Relaxed point defects in MgLa2S4 (Fd-3m)

Each is one defect in a periodic cell, named by the atoms that it adds and removes. Nearby atoms may have rearranged, and its site needn't be the most stable one. Unless it was free, the lattice is the bulk crystal's, which may come from another functional.

Ca in place of one La atom (CaLa15Mg8S32, charge -1), loosely relaxed in r2SCAN:
56
Lattice="0 0 11.6415 0 -11.6415 0 11.6415 0 0" pbc="T T T"
S 8.719 -11.628 0.001
S 5.842 -8.747 0.036
S 2.895 -5.8 0.031
S 0.007 -2.924 0.002
La 2.901 -2.914 0
Mg 7.254 -4.384 1.447
Mg 1.477 -10.162 1.475
S 5.842 -11.598 2.889
La 8.725 -11.64 2.898
S 8.754 -8.751 2.885
S 2.948 -8.687 2.949
S 0.041 -5.801 2.89
S 5.83 -5.812 2.935
La 0.005 -2.918 2.895
S 2.891 -2.884 2.888
S 8.752 -2.892 2.882
S 11.631 -0.012 2.927
La 5.858 -8.668 2.967
La 2.973 -5.777 2.963
Mg 10.194 -7.254 4.38
Mg 4.385 -1.449 4.38
La 0.007 -11.632 5.829
S 2.898 -11.602 5.832
S 0.036 -8.742 5.837
S 5.823 -8.701 5.824
S 2.937 -5.813 5.823
Ca 5.815 -5.823 5.815
S 8.696 -5.831 5.806
La 8.66 -2.976 5.781
S 5.807 -2.946 5.808
S 11.599 -2.891 5.786
S 8.747 -0.04 5.788
La 2.963 -8.673 5.859
Mg 1.439 -4.381 7.249
Mg 7.253 -10.197 7.252
S 0.008 -11.634 8.716
La 2.904 -11.634 8.714
S 8.751 -8.758 8.744
La 0.004 -8.741 8.719
La 8.67 -5.862 8.662
S 11.606 -5.852 8.74
S 5.812 -5.831 8.691
La 5.787 -2.976 8.663
S 8.69 -2.956 8.683
S 2.888 -2.889 8.746
S 5.794 -0.04 8.741
S 2.891 -8.747 8.751
Mg 4.389 -7.25 10.197
Mg 10.157 -1.482 10.155
La 5.825 -11.64 11.639
La 8.726 -8.728 11.637
S 11.632 -8.713 11.624
La -0.001 -5.813 11.637
S 8.745 -5.844 11.595
S 5.79 -2.893 11.595
S 2.924 -0.008 11.622

Ca in place of one La atom (CaLa15Mg8S32, charge +2, atomic moments summing to 0.6 μB), loosely relaxed in r2SCAN:
56
Lattice="0 0 11.6415 0 -11.6415 0 11.6415 0 0" pbc="T T T"
S 8.722 -11.627 0.006
S 2.928 -5.853 0.032
La 5.837 -0.103 0.047
S 5.824 -8.848 0.076
La 0.103 -5.969 0.093
S 8.795 -5.882 0.201
Mg 1.491 -10.321 1.478
Mg 7.223 -4.349 1.467
S 8.759 -8.802 2.821
S 5.783 -5.839 2.828
S 2.845 -2.916 2.836
S 5.861 -11.594 2.898
S 2.914 -8.728 2.913
S 0.04 -5.859 2.918
La 2.934 -5.808 2.923
La 11.597 -2.967 2.887
S 11.632 -0.053 2.932
La 8.747 -0.025 2.874
La 5.873 -8.699 2.981
S 8.711 -2.925 2.962
Mg 10.844 -7.98 3.739
Mg 4.304 -1.382 4.278
Ca 5.429 -5.488 5.504
S 5.759 -2.757 5.734
S 2.927 -11.597 5.847
S 8.772 -11.571 5.806
S 0.089 -8.87 5.806
S 5.859 -8.486 5.835
S 2.763 -5.852 5.776
S 11.468 -3.009 5.795
La 8.584 -2.758 5.812
La 0.075 -0.122 5.825
La 3.001 -8.7 5.869
S 7.903 -5.741 6.58
Mg 1.452 -4.345 7.244
Mg 7.28 -10.009 7.274
S 6.465 -5.668 8.055
La 5.826 -2.717 8.57
S 0.028 -11.618 8.708
S 2.829 -8.778 8.746
La 11.57 -8.751 8.668
S 8.739 -8.406 8.722
S 2.969 -2.91 8.698
S 8.728 -2.633 8.693
La 2.898 -0.004 8.736
S 5.82 -11.542 8.753
S 0.158 -5.869 8.795
La 9.097 -5.36 9.147
Mg 10.263 -1.383 10.24
Mg 3.781 -7.948 10.807
S 5.811 -3 11.458
S -0.001 -8.823 11.634
La 8.676 -8.757 11.556
S 11.622 -3.053 11.616
La 2.898 -2.962 11.586
S 2.943 -0.049 11.619

Ca in place of one La atom (CaLa31Mg16S64, charge +1), relaxed in r2SCAN:
112
Lattice="11.6415 -11.6415 0 11.6415 0 11.6415 0 -11.6415 11.6415" pbc="T T T"
S 11.681 -11.62 2.949
La 8.796 -11.54 2.896
S 8.717 -8.672 2.868
La 2.932 -5.815 2.903
S 5.815 -5.84 2.931
La 0.051 -2.878 2.915
S 2.931 -2.918 2.903
Mg 10.186 -7.288 4.401
Mg 4.374 -1.459 4.397
S 11.489 -14.601 5.807
S 8.716 -11.658 5.786
S 11.66 -8.792 5.825
S 5.779 -8.712 5.804
S 2.911 -5.819 5.804
La 5.813 -5.821 5.832
S 8.713 -5.801 5.829
La 8.731 -2.904 5.829
La 11.633 -11.687 5.851
S 14.519 -11.667 5.87
La 14.582 -8.767 5.88
S 5.839 -2.929 5.864
Mg 13.063 -15.989 7.261
Mg 7.246 -10.182 7.268
S 8.677 -14.585 8.617
S 11.503 -17.444 8.688
La 2.878 -11.606 8.741
S 11.646 -11.649 8.725
S 2.858 -8.704 8.723
S 8.742 -8.721 8.709
La 11.641 -8.748 8.714
S 11.626 -5.852 8.719
S 5.84 -5.822 8.734
La 8.742 -5.824 8.711
S 8.721 -2.928 8.724
S 14.56 -14.581 8.787
La 14.541 -11.681 8.768
S 17.44 -11.678 8.772
S 5.776 -11.616 8.766
S 14.527 -8.785 8.762
La 5.825 -2.927 8.754
La 8.604 -17.422 8.872
Mg 10.172 -13.14 10.153
Mg 4.381 -7.293 10.221
Mg 15.999 -7.303 10.215
Mg 10.204 -1.451 10.18
La 8.75 -20.379 11.63
S 11.645 -20.338 11.599
S 8.772 -17.454 11.629
La 11.703 -17.459 11.579
S 11.688 -14.582 11.641
La 2.926 -14.535 11.647
S 5.816 -14.491 11.626
S 8.69 -11.663 11.604
S 2.915 -11.634 11.636
S 20.377 -11.604 11.641
La 8.727 -8.766 11.587
S 11.627 -8.722 11.614
S 8.797 -5.862 11.604
La 11.686 -5.822 11.599
La 14.601 -14.584 11.69
S 17.497 -14.579 11.676
S 14.592 -11.694 11.661
La 17.483 -11.654 11.667
La 5.788 -11.597 11.653
S 17.502 -8.765 11.663
S 14.565 -5.789 11.66
S 11.668 -2.922 11.657
S 14.595 -17.48 11.783
S 5.836 -8.681 11.794
Mg 19.197 -15.877 13.017
Mg 13.132 -21.784 13.111
Mg 7.241 -15.995 13.097
Mg 13.104 -10.19 13.079
S 8.779 -8.887 14.45
S 11.651 -17.468 14.512
La 11.652 -14.543 14.537
S 20.472 -14.395 14.506
La 8.744 -11.741 14.489
S 11.642 -11.676 14.549
S 11.68 -5.783 14.488
S 14.668 -20.34 14.607
S 8.773 -14.609 14.567
S 14.569 -14.642 14.578
S 5.855 -11.622 14.57
S 17.516 -11.631 14.56
S 14.561 -8.712 14.562
La 17.456 -8.738 14.554
La 17.568 -20.421 14.723
La 14.406 -17.503 14.682
S 18.39 -17.454 15.044
Mg 10.267 -7.406 15.731
Mg 16.001 -13.085 16.031
S 19.883 -17.468 16.538
S 11.622 -14.517 17.425
La 20.201 -14.499 17.361
S 8.725 -11.653 17.41
La 11.617 -11.627 17.443
S 11.61 -8.703 17.431
S 17.432 -20.31 17.548
S 14.476 -17.52 17.49
S 17.376 -14.614 17.496
S 14.512 -11.604 17.484
La 14.531 -8.714 17.457
Ca 17.214 -17.462 17.711
Mg 18.895 -21.84 18.924
Mg 13.071 -15.98 18.926
La 23.239 -20.342 20.329
La 17.405 -14.517 20.347
S 11.625 -11.589 20.336
S 20.35 -20.284 20.355
S 14.523 -14.5 20.401
S 17.437 -17.405 20.45

Ca in place of one La atom (CaLa31Mg16S64, atomic moments summing to 0.6 μB), relaxed in r2SCAN:
112
Lattice="11.6415 -11.6415 0 11.6415 0 11.6415 0 -11.6415 11.6415" pbc="T T T"
La 8.733 -8.73 0.002
La 2.91 -2.908 0.002
S 11.633 -11.65 2.923
La 8.734 -11.636 2.912
La 5.826 -8.729 2.909
S 8.722 -8.738 2.898
La 2.911 -5.816 2.91
S 5.806 -5.835 2.924
La 0.005 -2.907 2.914
S 2.903 -2.92 2.898
Mg 10.207 -7.277 4.373
Mg 4.363 -1.437 4.375
S 11.602 -14.541 5.801
S 8.742 -11.679 5.8
La 11.641 -11.642 5.821
S 14.54 -11.604 5.839
La 2.908 -8.733 5.826
S 5.803 -8.717 5.806
S 11.679 -8.743 5.839
S 2.923 -5.838 5.806
La 5.82 -5.821 5.82
S 8.717 -5.805 5.835
S 5.837 -2.924 5.835
Mg 13.076 -16.006 7.267
Mg 7.277 -10.205 7.266
S 11.599 -17.48 8.738
S 8.683 -14.599 8.689
La 17.457 -14.555 8.731
S 14.561 -14.545 8.742
S 5.803 -11.683 8.738
S 17.445 -11.663 8.747
La 2.907 -11.638 8.733
S 11.649 -11.634 8.717
La 14.547 -11.647 8.727
S 14.527 -8.756 8.746
La 0.003 -8.732 8.732
S 2.899 -8.743 8.721
S 8.737 -8.722 8.742
La 11.635 -8.735 8.727
S 5.834 -5.807 8.716
La 8.729 -5.826 8.73
S 11.62 -5.838 8.747
S 8.714 -2.928 8.712
Mg 10.159 -13.124 10.16
Mg 4.367 -7.273 10.203
Mg 16.009 -7.273 10.185
Mg 10.185 -1.457 10.189
S 11.632 -20.356 11.628
S 8.744 -17.479 11.603
La 11.641 -17.462 11.64
La 14.548 -14.554 11.638
S 5.804 -14.539 11.605
S 17.443 -14.536 11.622
S 2.928 -11.651 11.629
S 14.568 -11.659 11.627
La 5.82 -11.642 11.641
La 17.462 -11.641 11.642
La 8.73 -8.735 11.638
S 11.624 -8.714 11.627
S 8.746 -5.84 11.622
La 11.641 -5.821 11.641
S 14.538 -17.446 11.679
S 11.65 -14.569 11.653
S 8.712 -11.633 11.653
S 20.355 -11.625 11.655
S 5.836 -8.744 11.679
S 17.48 -8.747 11.66
S 14.536 -5.802 11.66
S 11.658 -2.928 11.655
Mg 13.123 -21.801 13.122
Mg 7.274 -16.011 13.08
Mg 18.915 -16.01 13.097
Mg 13.097 -10.185 13.094
S 11.684 -17.446 14.543
La 11.637 -14.551 14.549
S 14.529 -14.535 14.529
S 20.397 -14.527 14.536
S 5.837 -11.601 14.544
La 8.733 -11.646 14.549
S 17.478 -11.62 14.535
S 8.745 -8.755 14.529
S 11.662 -5.805 14.535
S 14.599 -20.325 14.592
La 17.5 -20.319 14.606
La 14.609 -17.421 14.605
S 17.479 -17.449 14.596
S 8.742 -14.541 14.562
S 11.628 -11.656 14.568
S 14.568 -8.714 14.571
Mg 16.017 -13.101 16.015
Mg 10.18 -7.266 16.015
La 20.32 -14.603 17.425
S 11.624 -14.534 17.444
S 8.748 -11.66 17.443
La 14.602 -20.321 17.498
S 17.469 -20.339 17.466
S 14.586 -17.457 17.465
Ca 17.461 -17.463 17.464
S 20.336 -17.468 17.459
La 8.732 -14.552 17.456
S 17.454 -14.587 17.46
La 11.641 -11.642 17.462
S 14.533 -11.624 17.481
S 11.658 -8.749 17.479
Mg 18.907 -21.825 18.91
Mg 13.102 -16.017 18.909
S 17.448 -17.475 20.329
La 20.318 -17.502 20.319
La 17.424 -14.606 20.322
S 20.395 -20.388 20.394
S 14.538 -14.529 20.395
S 11.655 -11.628 20.356
